Relaxed structures from a DFT study of interstitial H in amorphous InGaZnO4

They can include metastable forms and reference structures, such as a clean host or a free molecule. Learned potentials proposed many of the starting structures, and made any amorphous part.

A periodic cell (Ga24HIn24O96Zn24, charge -1), relaxed in HSE06:
169
Lattice="12.9342 0 0 0 12.9342 0 0 0 12.9342" pbc="T T T"
O 1.067 1.399 0.092
O 12.024 3.212 0.149
O 8.302 10.798 0.076
O 0.467 11.33 0.125
O 11.554 8.665 0.244
In 10.158 11.848 0.234
O 1.936 4.441 0.284
In 7.74 8.79 0.303
O 5.338 11.18 0.547
In 10.2 4.081 0.587
Zn 3.814 3.782 0.848
O 8.282 5.238 0.81
O 10.902 6.058 0.931
O 0.955 6.982 0.897
O 8.794 2.514 0.994
Zn 7.071 3.644 1.059
O 2.687 9.548 1.144
O 10.867 0.351 1.498
O 5.673 1.24 1.54
Zn 12.134 1.874 1.538
Zn 7.095 11.464 1.48
O 4.583 7.506 1.603
Ga 1.59 10.972 1.553
H 5.279 0.373 1.661
Zn 2.152 1.302 1.675
In 4.667 9.741 1.831
O 9.098 8.118 1.858
Ga 10.773 8.924 1.884
O 2.777 12.394 1.867
Zn 12.476 6.319 2.043
In 2.486 7.615 2.018
O 6.716 9.457 2.074
Ga 8.867 6.315 2.18
O 5.617 4.02 2.301
O 10.421 10.678 2.303
O 3.073 2.776 2.547
O 10.783 3.044 2.691
O 0.373 0.954 2.8
In 9.441 1.441 2.769
Zn 11.906 12.198 2.888
In 5.253 5.939 2.956
O 0.438 10.865 2.983
Zn 5.03 2.322 3.147
O 11.821 7.986 3.101
O 3.078 5.9 3.206
O 7.258 6.543 3.236
O 0.065 4.957 3.293
Ga 3.553 12.285 3.507
Ga 6.888 12.71 3.488
In 1.938 4.154 3.6
Zn 7.404 8.557 3.629
O 9.775 5.795 3.712
O 4.082 10.543 3.716
O 2.273 8.591 3.802
O 5.056 0.327 3.924
O 7.723 1.359 4.011
O 10.369 12.905 4.148
In 11.326 4.244 4.305
In 0.347 9.213 4.305
Ga 0.843 1.084 4.541
In 9.64 10.893 4.461
O 7.504 11.328 4.66
O 2.532 0.25 4.777
O 9.024 8.821 4.777
Zn 7.902 5.53 4.865
In 10.685 7.498 4.856
O 1.027 2.833 4.985
Zn 2.363 6.718 5.037
O 5.434 5.962 5.12
O 5.17 2.761 5.221
O 6.253 8.823 5.25
Ga 3.312 9.546 5.155
O 11.523 9.833 5.183
O 0.516 7.287 5.304
O 12.771 0.104 5.7
O 8.15 3.823 5.709
O 2.839 4.731 5.653
O 11.034 2.8 5.812
Ga 4.672 4.459 5.877
In 4.179 0.87 6.007
In 7.153 1.959 5.985
O 11.075 5.655 5.957
O 3.536 7.905 6.011
O 1.658 10.065 6.034
Ga 6.264 10.823 5.954
In 10.782 0.619 6.191
Ga 5.295 7.559 6.197
O 4.454 10.503 6.361
O 6 12.804 6.415
O 7.955 6.542 6.519
Zn 7.969 8.485 6.481
O 10.035 11.471 6.532
Zn 1.082 11.918 6.545
Ga 9.616 3.477 6.782
In 1.599 3.426 6.884
O 9.02 1.646 7.042
In 12.694 6.519 7.014
O 10.924 8.025 7.021
Ga 11.187 9.94 7.043
O 3.452 2.355 7.441
O 7.302 10.095 7.382
O 2.795 12.511 7.397
O 5.384 4.688 7.576
Zn 9.717 6.487 7.604
Ga 1.272 9.425 7.795
O 0.69 4.924 7.905
O 12.78 10.708 7.885
O 0.758 1.878 8.012
O 6.282 1.941 8.006
O 5.681 7.712 8.028
Ga 3.778 11.076 7.994
Zn 8.756 11.227 7.982
O 9.683 4.602 8.267
O 0.677 7.83 8.313
Zn 6.247 0.044 8.435
Ga 4.951 3.091 8.385
In 6.947 6.058 8.419
O 11.037 0.524 8.498
Zn 2.32 0.984 8.629
O 8.513 7.49 8.813
O 10.307 10.207 8.808
O 2.699 9.858 8.851
Zn 9.137 1.23 8.98
O 5.264 11.386 8.961
O 8.043 12.58 9.118
Ga 12.37 1.644 9.246
In 6.141 9.426 9.2
In 11.635 11.658 9.566
O 11.802 3.285 9.802
Zn 0.454 4.488 9.756
Ga 10.096 4.011 10.016
O 4.412 3.414 10.063
Zn 0.128 7.607 10.133
In 9.508 8.703 10.107
O 0.029 0.152 10.267
O 9.061 2.563 10.289
O 7.007 5.291 10.284
O 2.928 0.752 10.369
O 7.782 9.9 10.363
O 11.216 7.584 10.55
O 1.458 3.135 10.764
Ga 3.163 2.456 10.981
O 0.612 5.955 10.991
O 0.761 9.235 11.011
In 2.818 9.284 11.025
O 4.891 9.58 10.952
In 7.77 11.83 11.098
Zn 5.768 4.201 11.242
O 5.907 12.735 11.348
O 9.994 5.09 11.514
O 11.128 10.9 11.495
O 2.943 11.281 11.697
Ga 4.772 11.331 11.725
In 1.512 12.774 11.703
O 9.171 0.169 11.843
Zn 7.952 6.065 11.773
Zn 8.463 1.95 12.018
O 3.132 7.321 11.965
O 9.065 7.73 11.985
O 6.72 2.829 12.232
Ga 10.749 6.921 12.21
Ga 12.525 9.898 12.237
Ga 1.726 6.094 12.398
O 6.479 7.441 12.354
Zn 5.519 1.332 12.518
Ga 0.792 3.171 12.479
O 3.772 2.184 12.658
O 4.805 5.094 12.72
Ga 4.809 6.898 12.695
